Relaxed structures from a DFT study of interstitial F at the (112)[1-10] symmetric tilt grain boundary in θ-CuAl2

They can include metastable forms and reference structures, such as a clean host or a free molecule. Learned potentials proposed many of the starting structures, and made any amorphous part.

A periodic cell (Al92Cu46F), relaxed in r2SCAN with the first 26 atoms held:
139
Lattice="8.4873 4.8752 0 0 9.7504 0 0 0 24.1337" pbc="T T T"
Cu 2.206 10.492 0.028
Al 5.259 6.214 0.235
Cu 5.397 8.657 0.212
Al 5.373 11.349 0.301
Al 1.018 3.475 0.866
Al 1.043 8.431 1.056
Cu 7.33 7.245 1.544
Cu 3.241 7.186 1.645
Cu 7.439 12.091 1.563
Cu 3.236 2.311 1.651
Al 3.938 4.649 1.85
Al 6.684 4.675 1.794
Al 3.839 9.618 1.832
Al 6.823 9.653 1.849
Cu 1.075 7.252 22.241
Cu 5.279 7.357 22.188
Al 4.603 9.841 22.171
Cu 5.276 12.266 22.185
Cu 1.073 2.346 22.286
Al 7.438 8.477 22.813
Al 7.352 13.242 23.09
Al 3.236 3.047 23.456
Al 3.141 7.976 23.458
Al 8.261 5.855 23.911
Al 8.46 10.733 23.936
Cu 2.489 5.522 24.067
Al 1.085 1.108 2.401
Al 1.126 5.883 2.388
Al 5.322 7.289 3.083
Al 5.343 12.122 3.07
Cu 7.452 6.032 3.733
Al 2.418 3.528 3.816
Cu 3.226 5.996 3.808
Al 2.436 8.399 3.816
Al 8.25 8.418 3.775
Cu 3.215 10.889 3.826
Cu 7.486 10.921 3.79
Al 8.255 13.318 3.759
Al 5.348 4.726 4.448
Al 5.344 9.606 4.454
Al 1.091 1.208 5.209
Al 1.11 6.075 5.21
Cu 7.468 4.824 5.828
Al 6.702 7.258 5.841
Cu 7.465 9.697 5.848
Al 3.99 2.361 5.888
Cu 3.223 4.793 5.892
Al 3.989 7.237 5.882
Cu 3.223 9.679 5.887
Al 6.697 12.142 5.852
Al 1.097 3.551 6.514
Al 1.099 8.421 6.487
Al 5.352 4.874 7.265
Al 5.342 9.754 7.279
Al 8.261 6.093 7.909
Cu 7.475 8.486 7.915
Al 8.283 10.989 7.901
Cu 7.476 13.363 7.921
Cu 3.22 3.599 7.978
Al 2.451 6.047 7.976
Cu 3.223 8.458 7.966
Al 2.439 10.935 7.966
Al 5.339 7.205 8.574
Al 5.351 12.104 8.595
Al 1.105 8.637 9.248
Al 1.08 3.676 9.308
Al 6.704 4.912 9.831
Al 6.744 9.852 9.794
Al 3.951 9.687 9.969
Cu 3.205 2.359 10.101
Al 3.848 4.78 10.084
Cu 3.198 7.238 10.109
Cu 7.396 7.305 10.098
Cu 7.441 12.228 10.189
Al 1.071 6.072 10.762
Al 1.143 1.366 10.971
Al 5.344 6.621 11.344
Al 5.223 11.577 11.351
Al 0.344 8.736 11.758
Al 8.382 8.683 11.804
Cu 5.88 9.112 11.911
Cu 6.444 3.969 12.065
Cu 3.122 5.954 12.345
Al 3.238 8.411 12.259
Al 3.11 3.309 12.368
Al 7.447 11.138 12.826
Al 7.477 6.129 13.033
Cu 1.036 2.5 13.575
Cu 1.127 7.379 13.595
Al 1.359 4.954 13.678
Al 4.918 4.966 13.714
Cu 5.295 7.42 13.663
Cu 5.254 12.272 13.691
Al 1.792 9.939 13.838
Al 4.57 9.955 13.904
Al 7.337 8.704 14.45
Al 7.431 13.454 14.473
Al 3.179 7.663 14.953
Al 3.134 2.455 15.094
F 3.16 5.998 15.577
Al 0.253 1.293 15.823
Cu 0.99 3.704 15.807
Cu 1.042 8.568 15.82
Cu 5.289 3.725 15.862
Al 0.206 6.184 15.852
Al 6.098 6.2 15.881
Cu 5.266 8.595 15.887
Al 6.057 11.075 15.889
Al 3.142 9.907 16.552
Al 3.134 4.629 16.729
Al 7.38 8.534 17.283
Al 7.395 13.408 17.288
Al 1.767 2.453 17.939
Cu 1.011 4.917 17.927
Cu 1.007 9.792 17.921
Cu 5.264 4.937 17.964
Al 1.764 7.378 17.99
Al 4.509 7.403 18.017
Cu 5.272 9.822 17.982
Al 4.504 12.23 17.975
Al 7.385 6.188 18.591
Al 7.391 11.059 18.603
Al 3.14 4.878 19.417
Al 3.132 9.733 19.363
Cu 1.01 1.24 20.021
Al 0.206 3.615 19.989
Cu 0.996 6.108 20.03
Al 0.215 8.5 20.011
Al 6.04 3.682 20.053
Cu 5.275 6.143 20.065
Al 6.035 8.566 20.074
Cu 5.258 11.016 20.075
Al 3.128 2.508 20.701
Al 3.134 7.392 20.696
Al 7.388 5.95 21.38
Al 7.392 10.937 21.406
Al 1.716 4.745 21.921
Al 1.748 9.658 21.93
Al 4.545 4.927 22.085

A periodic cell (Al92Cu46F), relaxed in r2SCAN with the first 26 atoms held:
139
Lattice="8.4873 4.8752 0 0 9.7504 0 0 0 24.1337" pbc="T T T"
Cu 2.206 10.492 0.028
Al 5.259 6.214 0.235
Cu 5.397 8.657 0.212
Al 5.373 11.349 0.301
Al 1.018 3.475 0.866
Al 1.043 8.431 1.056
Cu 7.33 7.245 1.544
Cu 3.241 7.186 1.645
Cu 7.439 12.091 1.563
Cu 3.236 2.311 1.651
Al 3.938 4.649 1.85
Al 6.684 4.675 1.794
Al 3.839 9.618 1.832
Al 6.823 9.653 1.849
Cu 1.075 7.252 22.241
Cu 5.279 7.357 22.188
Al 4.603 9.841 22.171
Cu 5.276 12.266 22.185
Cu 1.073 2.346 22.286
Al 7.438 8.477 22.813
Al 7.352 13.242 23.09
Al 3.236 3.047 23.456
Al 3.141 7.976 23.458
Al 8.261 5.855 23.911
Al 8.46 10.733 23.936
Cu 2.489 5.522 24.067
Al 1.084 1.11 2.398
Al 1.13 5.886 2.39
Al 5.321 7.296 3.084
Al 5.344 12.128 3.07
Cu 7.445 6.037 3.73
Al 2.424 3.54 3.819
Cu 3.229 6.005 3.808
Al 2.442 8.407 3.823
Al 8.25 8.427 3.778
Cu 3.22 10.894 3.822
Cu 7.486 10.932 3.786
Al 8.249 13.328 3.766
Al 5.353 4.736 4.462
Al 5.335 9.619 4.463
Al 1.083 1.248 5.174
Al 1.111 6.084 5.206
Cu 7.483 4.837 5.845
Al 6.681 7.303 5.803
Cu 7.452 9.715 5.85
Al 3.995 2.399 5.859
Cu 3.233 4.812 5.903
Al 3.98 7.253 5.891
Cu 3.205 9.69 5.901
Al 6.693 12.16 5.853
Al 1.093 3.592 6.509
Al 1.098 8.403 6.482
Al 5.337 4.876 7.297
Al 5.362 9.761 7.305
Al 7.871 6.12 7.92
Al 8.262 10.963 7.893
Cu 3.189 3.615 8.021
Al 2.474 6.032 7.994
Cu 3.233 8.449 8.006
Cu 7.495 8.521 7.96
Al 2.82 10.937 7.993
Cu 7.463 13.345 7.959
F 1.085 1.024 8.393
Al 5.333 7.221 8.644
Al 5.366 12.124 8.659
Al 1.091 8.167 9.243
Al 1.075 3.792 9.425
Al 6.712 4.884 9.928
Al 6.746 9.855 9.86
Al 3.886 4.767 10.124
Al 3.926 9.656 10.083
Cu 3.216 2.36 10.175
Cu 3.226 7.208 10.172
Cu 7.405 7.341 10.194
Cu 7.418 12.223 10.293
Al 1.062 6.093 11.026
Al 1.172 1.497 11.278
Al 5.378 6.593 11.44
Al 5.25 11.577 11.426
Al 0.305 8.809 11.796
Al 8.382 8.733 11.947
Cu 5.878 9.086 11.97
Cu 6.375 4.069 12.196
Al 3.144 3.282 12.423
Cu 3.159 5.942 12.364
Al 3.235 8.38 12.351
Al 7.433 11.133 12.99
Al 7.431 6.156 13.245
Cu 1.152 7.371 13.608
Cu 1.046 2.523 13.673
Cu 5.247 7.421 13.746
Cu 5.245 12.288 13.766
Al 1.625 4.963 13.912
Al 4.698 4.979 13.947
Al 1.818 9.933 13.913
Al 4.545 9.956 13.959
Al 7.344 8.739 14.523
Al 7.416 13.472 14.525
Al 3.147 2.482 15.197
Al 3.164 7.304 15.179
Cu 1.043 8.561 15.834
Al 0.239 1.283 15.88
Cu 1.005 3.686 15.884
Cu 5.272 3.71 15.945
Al 0.246 6.183 15.872
Al 6.05 6.207 15.94
Cu 5.256 8.6 15.918
Al 6.07 11.072 15.929
Al 3.14 4.997 16.56
Al 3.138 9.863 16.556
Al 7.377 8.52 17.325
Al 7.397 13.387 17.317
Al 1.778 7.331 17.947
Cu 1.018 9.768 17.934
Al 1.786 2.455 17.959
Cu 1.02 4.896 17.955
Cu 5.258 4.921 18
Al 4.485 7.363 17.992
Cu 5.259 9.805 17.999
Al 4.487 12.236 17.998
Al 7.388 6.169 18.609
Al 7.389 11.046 18.615
Al 3.139 4.846 19.389
Al 3.133 9.72 19.375
Cu 1.007 1.224 20.026
Al 0.207 3.601 20.009
Cu 1.006 6.105 20.026
Al 0.221 8.488 20.012
Al 6.047 3.674 20.07
Cu 5.265 6.142 20.067
Al 6.035 8.556 20.079
Cu 5.264 11.004 20.081
Al 3.129 2.493 20.699
Al 3.133 7.383 20.692
Al 7.385 5.939 21.388
Al 7.396 10.925 21.41
Al 1.729 4.745 21.916
Al 1.755 9.652 21.93
Al 4.544 4.926 22.087

A periodic cell (Al92Cu46F), relaxed in r2SCAN with the first 26 atoms held:
139
Lattice="8.4873 4.8752 0 0 9.7504 0 0 0 24.1337" pbc="T T T"
Cu 2.206 10.492 0.028
Al 5.259 6.214 0.235
Cu 5.397 8.657 0.212
Al 5.373 11.349 0.301
Al 1.018 3.475 0.866
Al 1.043 8.431 1.056
Cu 7.33 7.245 1.544
Cu 3.241 7.186 1.645
Cu 7.439 12.091 1.563
Cu 3.236 2.311 1.651
Al 3.938 4.649 1.85
Al 6.684 4.675 1.794
Al 3.839 9.618 1.832
Al 6.823 9.653 1.849
Cu 1.075 7.252 22.241
Cu 5.279 7.357 22.188
Al 4.603 9.841 22.171
Cu 5.276 12.266 22.185
Cu 1.073 2.346 22.286
Al 7.438 8.477 22.813
Al 7.352 13.242 23.09
Al 3.236 3.047 23.456
Al 3.141 7.976 23.458
Al 8.261 5.855 23.911
Al 8.46 10.733 23.936
Cu 2.489 5.522 24.067
Al 1.084 1.108 2.401
Al 1.125 5.881 2.386
Al 5.321 7.288 3.082
Al 5.343 12.121 3.07
Cu 7.449 6.031 3.737
Al 2.415 3.525 3.811
Cu 3.223 5.997 3.804
Al 2.432 8.398 3.811
Al 8.249 8.417 3.776
Cu 3.215 10.889 3.824
Cu 7.488 10.921 3.791
Al 8.253 13.318 3.763
Al 5.346 4.726 4.447
Al 5.348 9.605 4.452
Al 1.089 1.205 5.207
Al 1.109 6.074 5.212
Cu 7.466 4.825 5.835
Al 3.999 2.362 5.877
Cu 3.223 4.79 5.882
Al 3.993 7.233 5.87
Al 6.706 7.258 5.852
Cu 3.224 9.677 5.879
Cu 7.464 9.694 5.853
Al 6.7 12.14 5.854
Al 1.093 3.544 6.501
Al 1.089 8.42 6.485
Al 5.348 4.874 7.267
Al 5.345 9.752 7.279
Al 8.246 6.09 7.931
Cu 3.219 8.454 7.94
Cu 7.471 8.477 7.935
Al 8.261 10.983 7.91
Cu 7.464 13.366 7.932
Cu 3.223 3.59 7.964
Al 2.445 6.041 7.952
Al 2.44 10.925 7.954
Al 5.345 7.208 8.575
Al 5.353 12.093 8.593
Al 1.096 8.603 9.238
Al 1.094 3.669 9.265
Al 6.732 9.832 9.818
Al 6.676 4.916 9.855
Al 3.934 9.661 9.969
Cu 3.228 2.339 10.078
Al 3.852 4.759 10.066
Cu 3.192 7.247 10.073
Cu 7.402 7.327 10.178
Cu 7.416 12.228 10.201
Al 1.071 6.095 10.638
Al 1.159 1.269 10.741
Al 5.27 6.652 11.322
Al 5.229 11.532 11.364
Al 0.145 3.856 11.8
Al 0.317 8.724 11.78
Cu 6.09 9.046 12.012
Cu 6.412 4.008 12.126
Cu 3.07 5.936 12.244
Al 3.083 3.224 12.338
Al 3.22 8.383 12.265
Al 7.54 6.248 12.643
Al 7.527 11.102 12.725
Cu 1.035 2.522 13.638
Cu 1.182 7.325 13.58
Cu 5.237 7.401 13.662
Cu 5.232 12.253 13.682
Al 4.715 4.944 13.761
Al 1.8 9.929 13.791
Al 1.706 4.94 13.927
Al 4.556 9.927 13.882
Al 7.359 8.773 14.386
Al 7.424 13.202 14.452
Al 3.15 2.491 15.132
Al 3.146 7.334 15.149
F 7.367 6.001 15.463
Cu 1.03 8.566 15.788
Al 0.608 1.309 15.864
Cu 0.967 3.716 15.871
Cu 5.255 3.701 15.871
Al 0.246 6.176 15.866
Al 5.639 6.205 15.896
Cu 5.282 8.621 15.866
Al 6.044 11.063 15.896
Al 3.116 4.992 16.541
Al 3.15 9.866 16.528
Al 7.361 8.561 17.337
Al 7.386 13.366 17.302
Al 1.769 7.361 17.941
Cu 0.994 9.781 17.926
Al 1.788 2.497 17.999
Cu 1.02 4.924 17.953
Cu 5.269 4.927 17.972
Al 4.477 7.407 18.017
Cu 5.243 9.83 17.983
Al 4.485 12.255 17.974
Al 7.38 6.208 18.639
Al 7.381 11.054 18.612
Al 3.142 4.856 19.378
Al 3.118 9.732 19.361
Cu 1.005 1.234 20.035
Al 0.202 3.619 20.011
Cu 1.006 6.118 20.028
Al 0.22 8.501 20.005
Al 6.032 3.68 20.055
Cu 5.251 6.144 20.065
Al 6.022 8.567 20.069
Cu 5.255 11.014 20.079
Al 3.128 2.502 20.701
Al 3.129 7.392 20.696
Al 7.378 5.942 21.388
Al 7.392 10.93 21.405
Al 1.722 4.749 21.919
Al 1.75 9.654 21.933
Al 4.543 4.927 22.088

A periodic cell (Al92Cu46F), relaxed in r2SCAN with the first 26 atoms held:
139
Lattice="8.4873 4.8752 0 0 9.7504 0 0 0 24.1337" pbc="T T T"
Cu 2.206 10.492 0.028
Al 5.259 6.214 0.235
Cu 5.397 8.657 0.212
Al 5.373 11.349 0.301
Al 1.018 3.475 0.866
Al 1.043 8.431 1.056
Cu 7.33 7.245 1.544
Cu 3.241 7.186 1.645
Cu 7.439 12.091 1.563
Cu 3.236 2.311 1.651
Al 3.938 4.649 1.85
Al 6.684 4.675 1.794
Al 3.839 9.618 1.832
Al 6.823 9.653 1.849
Cu 1.075 7.252 22.241
Cu 5.279 7.357 22.188
Al 4.603 9.841 22.171
Cu 5.276 12.266 22.185
Cu 1.073 2.346 22.286
Al 7.438 8.477 22.813
Al 7.352 13.242 23.09
Al 3.236 3.047 23.456
Al 3.141 7.976 23.458
Al 8.261 5.855 23.911
Al 8.46 10.733 23.936
Cu 2.489 5.522 24.067
Al 1.085 1.109 2.4
Al 1.129 5.879 2.387
Al 5.321 7.287 3.081
Al 5.345 12.122 3.071
Cu 7.452 6.033 3.733
Al 2.418 3.527 3.812
Cu 3.226 5.996 3.806
Al 2.436 8.396 3.813
Al 8.251 8.418 3.778
Cu 3.217 10.889 3.823
Cu 7.491 10.92 3.793
Al 8.255 13.318 3.759
Al 5.349 4.728 4.447
Al 5.351 9.604 4.453
Al 1.092 1.207 5.204
Al 1.113 6.074 5.212
Cu 7.471 4.825 5.828
Al 4 2.364 5.877
Cu 3.226 4.791 5.886
Al 4.002 7.233 5.872
Al 6.713 7.257 5.851
Cu 3.23 9.677 5.878
Cu 7.468 9.695 5.857
Al 6.701 12.145 5.853
Al 1.095 3.544 6.509
Al 1.098 8.423 6.487
Al 5.354 4.881 7.263
Al 5.35 9.751 7.283
Al 8.26 6.102 7.918
Cu 3.224 8.455 7.942
Cu 7.476 8.481 7.939
Al 2.442 10.928 7.945
Al 8.266 10.983 7.907
Cu 7.478 13.37 7.926
Cu 3.225 3.592 7.967
Al 2.453 6.045 7.956
Al 5.357 7.212 8.589
Al 5.356 12.098 8.585
Al 1.108 8.677 9.248
Al 1.094 3.629 9.288
Al 6.7 4.943 9.823
Al 6.728 9.831 9.826
Al 3.924 9.667 9.97
Cu 3.224 2.336 10.075
Al 3.888 4.76 10.053
Cu 3.211 7.253 10.075
Cu 7.423 7.331 10.194
Cu 7.416 12.244 10.177
Al 1.082 6.094 10.57
Al 1.183 1.342 10.96
Al 5.305 6.658 11.335
Al 5.215 11.517 11.362
Al 0.101 3.896 11.83
Al 0.301 8.736 11.776
Cu 6.328 4.041 12.054
Cu 6.119 9.076 12.059
Cu 3.076 5.931 12.217
Al 3.122 3.253 12.327
Al 3.204 8.377 12.269
Al 7.547 11.233 12.611
Al 7.498 6.164 12.825
Cu 1.074 2.49 13.588
Cu 1.158 7.36 13.602
Cu 5.215 7.388 13.664
Cu 5.25 12.288 13.679
Al 4.662 4.974 13.836
Al 1.809 9.924 13.843
Al 4.554 9.927 13.85
Al 1.683 4.932 13.869
Al 7.373 8.355 14.448
Al 7.411 13.604 14.407
Al 3.135 2.498 15.123
Al 3.176 7.332 15.157
F 7.391 10.865 15.425
Al 0.237 1.284 15.835
Cu 1.001 3.675 15.846
Cu 1.014 8.613 15.805
Cu 5.294 3.743 15.878
Al 0.622 6.214 15.884
Al 6.027 6.189 15.886
Cu 5.256 8.589 15.864
Al 5.685 11.096 15.925
Al 3.153 4.988 16.533
Al 3.123 9.877 16.53
Al 7.37 8.491 17.311
Al 7.39 13.431 17.32
Al 1.772 2.476 17.946
Cu 0.998 4.914 17.94
Cu 1.02 9.799 17.928
Cu 5.247 4.941 17.977
Al 1.798 7.388 17.997
Al 4.502 7.381 17.972
Cu 5.271 9.814 17.982
Al 4.465 12.283 18.025
Al 7.383 6.178 18.603
Al 7.383 11.083 18.64
Al 3.127 4.856 19.375
Al 3.137 9.735 19.362
Cu 1.006 1.239 20.028
Al 0.209 3.617 19.998
Cu 1.01 6.113 20.031
Al 0.219 8.505 20.01
Al 6.036 3.683 20.057
Cu 5.259 6.15 20.061
Al 6.027 8.566 20.069
Cu 5.254 11.01 20.083
Al 3.125 2.502 20.701
Al 3.135 7.392 20.695
Al 7.382 5.941 21.381
Al 7.393 10.928 21.409
Al 1.722 4.747 21.921
Al 1.75 9.657 21.93
Al 4.547 4.927 22.084

A periodic cell (Al92Cu46F), relaxed in r2SCAN with the first 26 atoms held:
139
Lattice="8.4873 4.8752 0 0 9.7504 0 0 0 24.1337" pbc="T T T"
Cu 2.206 10.492 0.028
Al 5.259 6.214 0.235
Cu 5.397 8.657 0.212
Al 5.373 11.349 0.301
Al 1.018 3.475 0.866
Al 1.043 8.431 1.056
Cu 7.33 7.245 1.544
Cu 3.241 7.186 1.645
Cu 7.439 12.091 1.563
Cu 3.236 2.311 1.651
Al 3.938 4.649 1.85
Al 6.684 4.675 1.794
Al 3.839 9.618 1.832
Al 6.823 9.653 1.849
Cu 1.075 7.252 22.241
Cu 5.279 7.357 22.188
Al 4.603 9.841 22.171
Cu 5.276 12.266 22.185
Cu 1.073 2.346 22.286
Al 7.438 8.477 22.813
Al 7.352 13.242 23.09
Al 3.236 3.047 23.456
Al 3.141 7.976 23.458
Al 8.261 5.855 23.911
Al 8.46 10.733 23.936
Cu 2.489 5.522 24.067
Al 1.088 1.105 2.403
Al 1.132 5.882 2.388
Al 5.323 7.302 3.078
Al 5.346 12.131 3.069
Cu 7.451 6.045 3.732
Al 2.424 3.542 3.818
Cu 3.233 6.012 3.801
Al 2.439 8.413 3.817
Al 8.256 8.43 3.774
Cu 3.223 10.904 3.825
Cu 7.493 10.938 3.785
Al 8.257 13.333 3.758
Al 5.351 4.74 4.446
Al 5.35 9.622 4.449
Al 1.094 1.236 5.202
Al 1.12 6.108 5.209
Cu 7.476 4.847 5.823
Al 6.705 7.289 5.84
Cu 7.466 9.72 5.838
Al 3.998 2.394 5.891
Cu 3.241 4.818 5.882
Al 3.996 7.262 5.881
Cu 3.225 9.703 5.882
Al 6.698 12.162 5.851
Al 1.107 3.603 6.498
Al 1.115 8.452 6.519
Al 5.358 4.905 7.266
Al 5.346 9.788 7.266
Al 2.47 6.102 7.944
Al 8.275 6.111 7.866
Cu 7.493 8.549 7.924
Al 2.446 10.958 7.944
Al 8.282 11.031 7.879
Cu 7.49 13.392 7.912
Cu 3.21 3.655 7.993
Cu 3.24 8.499 7.969
Al 5.354 7.24 8.583
Al 5.349 12.152 8.576
Al 1.094 3.494 9.272
Al 1.113 8.649 9.328
Al 6.743 4.949 9.813
Al 6.655 9.88 9.788
Cu 7.459 7.311 10.016
Al 3.872 9.766 9.978
Cu 3.183 2.394 10.099
Al 3.991 4.801 10.083
Cu 3.255 7.247 10.106
Cu 7.441 12.262 10.172
F 0.989 4.792 10.576
Al 1.12 1.458 11.142
Al 1.098 6.502 11.116
Al 5.257 11.705 11.317
Al 5.455 6.701 11.38
Cu 5.486 9.257 11.836
Al 0.06 8.896 11.872
Cu 6.117 4.243 12.072
Al 7.784 8.4 12.134
Cu 3.204 5.988 12.343
Al 3.095 8.436 12.276
Al 3.118 3.291 12.378
Al 7.341 11.011 13.018
Al 7.345 6.067 13.477
Cu 0.988 2.534 13.62
Cu 1.061 7.352 13.56
Cu 5.241 7.501 13.686
Cu 5.212 12.286 13.704
Al 1.593 4.945 13.864
Al 1.704 9.941 13.895
Al 4.614 5.004 14.009
Al 4.414 9.97 13.989
Al 7.361 13.352 14.507
Al 7.35 8.747 14.695
Al 3.132 7.312 15.114
Al 3.119 2.478 15.159
Cu 1.01 8.54 15.82
Al 0.23 1.296 15.908
Cu 1.024 3.686 15.892
Cu 5.255 3.684 15.935
Al 0.242 6.159 15.886
Cu 5.211 8.598 15.918
Al 6.039 11.055 15.915
Al 6.024 6.22 15.966
Al 3.131 5.01 16.544
Al 3.108 9.864 16.555
Al 7.38 13.373 17.309
Al 7.363 8.511 17.392
Al 1.766 7.329 17.942
Cu 1.001 9.758 17.924
Al 1.79 2.451 17.968
Cu 1.021 4.891 17.966
Cu 5.249 4.913 17.991
Al 4.457 7.364 18.001
Cu 5.24 9.801 18.003
Al 4.474 12.229 17.996
Al 7.379 6.156 18.614
Al 7.382 11.045 18.621
Al 3.138 4.842 19.392
Al 3.121 9.716 19.377
Cu 1 1.217 20.025
Al 0.207 3.597 20.021
Cu 1.004 6.107 20.029
Al 0.215 8.486 20.012
Al 6.038 3.671 20.066
Cu 5.259 6.139 20.064
Al 6.029 8.554 20.079
Cu 5.258 11.003 20.082
Al 3.125 2.49 20.7
Al 3.13 7.379 20.696
Al 7.381 5.936 21.388
Al 7.393 10.926 21.412
Al 1.731 4.745 21.917
Al 1.751 9.652 21.932
Al 4.541 4.925 22.086

A periodic cell (Al92Cu46F), relaxed in r2SCAN with the first 26 atoms held:
139
Lattice="8.4873 4.8752 0 0 9.7504 0 0 0 24.1337" pbc="T T T"
Cu 2.206 10.492 0.028
Al 5.259 6.214 0.235
Cu 5.397 8.657 0.212
Al 5.373 11.349 0.301
Al 1.018 3.475 0.866
Al 1.043 8.431 1.056
Cu 7.33 7.245 1.544
Cu 3.241 7.186 1.645
Cu 7.439 12.091 1.563
Cu 3.236 2.311 1.651
Al 3.938 4.649 1.85
Al 6.684 4.675 1.794
Al 3.839 9.618 1.832
Al 6.823 9.653 1.849
Cu 1.075 7.252 22.241
Cu 5.279 7.357 22.188
Al 4.603 9.841 22.171
Cu 5.276 12.266 22.185
Cu 1.073 2.346 22.286
Al 7.438 8.477 22.813
Al 7.352 13.242 23.09
Al 3.236 3.047 23.456
Al 3.141 7.976 23.458
Al 8.261 5.855 23.911
Al 8.46 10.733 23.936
Cu 2.489 5.522 24.067
Al 1.089 1.108 2.4
Al 1.134 5.878 2.386
Al 5.325 7.3 3.077
Al 5.345 12.133 3.067
Cu 7.455 6.048 3.728
Al 2.422 3.544 3.815
Cu 3.233 6.016 3.803
Al 2.44 8.415 3.819
Al 8.258 8.432 3.769
Cu 3.221 10.903 3.821
Cu 7.49 10.937 3.782
Al 8.262 13.332 3.756
Al 5.35 4.745 4.44
Al 5.348 9.622 4.449
Al 1.1 1.238 5.203
Al 1.115 6.113 5.203
Cu 7.472 4.848 5.814
Al 6.702 7.282 5.832
Cu 7.472 9.725 5.834
Al 6.698 12.172 5.838
Al 4.002 2.395 5.879
Cu 3.225 4.828 5.88
Al 3.995 7.269 5.887
Cu 3.241 9.704 5.881
Al 1.116 3.585 6.52
Al 1.112 8.482 6.502
Al 5.354 4.915 7.248
Al 5.349 9.786 7.282
Al 8.282 6.137 7.858
Cu 7.49 8.522 7.892
Al 2.474 10.986 7.944
Al 8.279 10.992 7.869
Cu 7.495 13.43 7.91
Cu 3.238 3.649 7.969
Al 2.45 6.087 7.954
Cu 3.201 8.519 7.977
Al 5.348 7.269 8.542
Al 5.352 12.139 8.57
Al 1.105 3.796 9.337
Al 1.092 8.445 9.303
Al 6.63 4.962 9.816
Al 6.746 9.837 9.812
Al 3.874 4.878 10.041
Cu 7.512 7.329 10.03
Al 4.026 9.746 9.998
Cu 7.467 12.203 9.997
Cu 3.25 2.4 10.082
Cu 3.178 7.3 10.102
F 1.035 9.727 10.65
Al 1.02 6.194 10.981
Al 1.18 1.692 11.16
Al 5.388 6.975 11.238
Al 5.399 11.749 11.34
Al 8.261 8.794 11.886
Cu 5.494 4.606 12.009
Cu 5.806 9.323 12.036
Al 7.755 13.285 12.124
Cu 3.206 5.984 12.295
Al 3.228 8.432 12.314
Al 3.163 3.308 12.355
Al 7.349 6.1 13.154
Al 7.309 10.949 13.433
Cu 1.006 2.487 13.547
Cu 1.03 7.401 13.559
Cu 5.185 7.374 13.67
Cu 5.265 12.42 13.711
Al 1.52 4.963 13.782
Al 1.674 9.876 13.848
Al 4.455 10.034 14.009
Al 4.349 5.022 14.201
Al 7.316 8.505 14.528
Al 7.362 13.559 14.71
Al 3.114 2.491 15.141
Al 3.11 7.324 15.156
Cu 0.993 3.669 15.831
Al 0.246 1.272 15.866
Al 0.258 6.165 15.872
Cu 1.038 8.551 15.854
Cu 5.221 8.585 15.896
Cu 5.25 3.693 15.99
Al 6.047 6.2 15.951
Al 6.049 11.073 15.967
Al 3.124 9.877 16.543
Al 3.101 4.998 16.607
Al 7.358 8.506 17.306
Al 7.383 13.379 17.409
Al 1.77 2.451 17.937
Cu 0.997 4.88 17.931
Cu 1.017 9.767 17.945
Cu 5.24 4.927 18.024
Al 1.776 7.332 17.961
Al 4.47 7.363 17.997
Cu 5.246 9.791 17.995
Al 4.453 12.233 18.021
Al 7.38 6.181 18.618
Al 7.379 11.022 18.621
Al 3.125 4.838 19.409
Al 3.13 9.717 19.38
Cu 1.004 1.229 20.027
Al 0.202 3.599 20.001
Cu 0.999 6.094 20.018
Al 0.222 8.485 20.029
Al 6.042 3.674 20.081
Cu 5.256 6.145 20.078
Al 6.028 8.555 20.076
Cu 5.259 11.002 20.081
Al 3.125 2.489 20.705
Al 3.126 7.379 20.697
Al 7.383 5.938 21.391
Al 7.393 10.923 21.412
Al 1.718 4.743 21.921
Al 1.762 9.655 21.928
Al 4.535 4.928 22.093
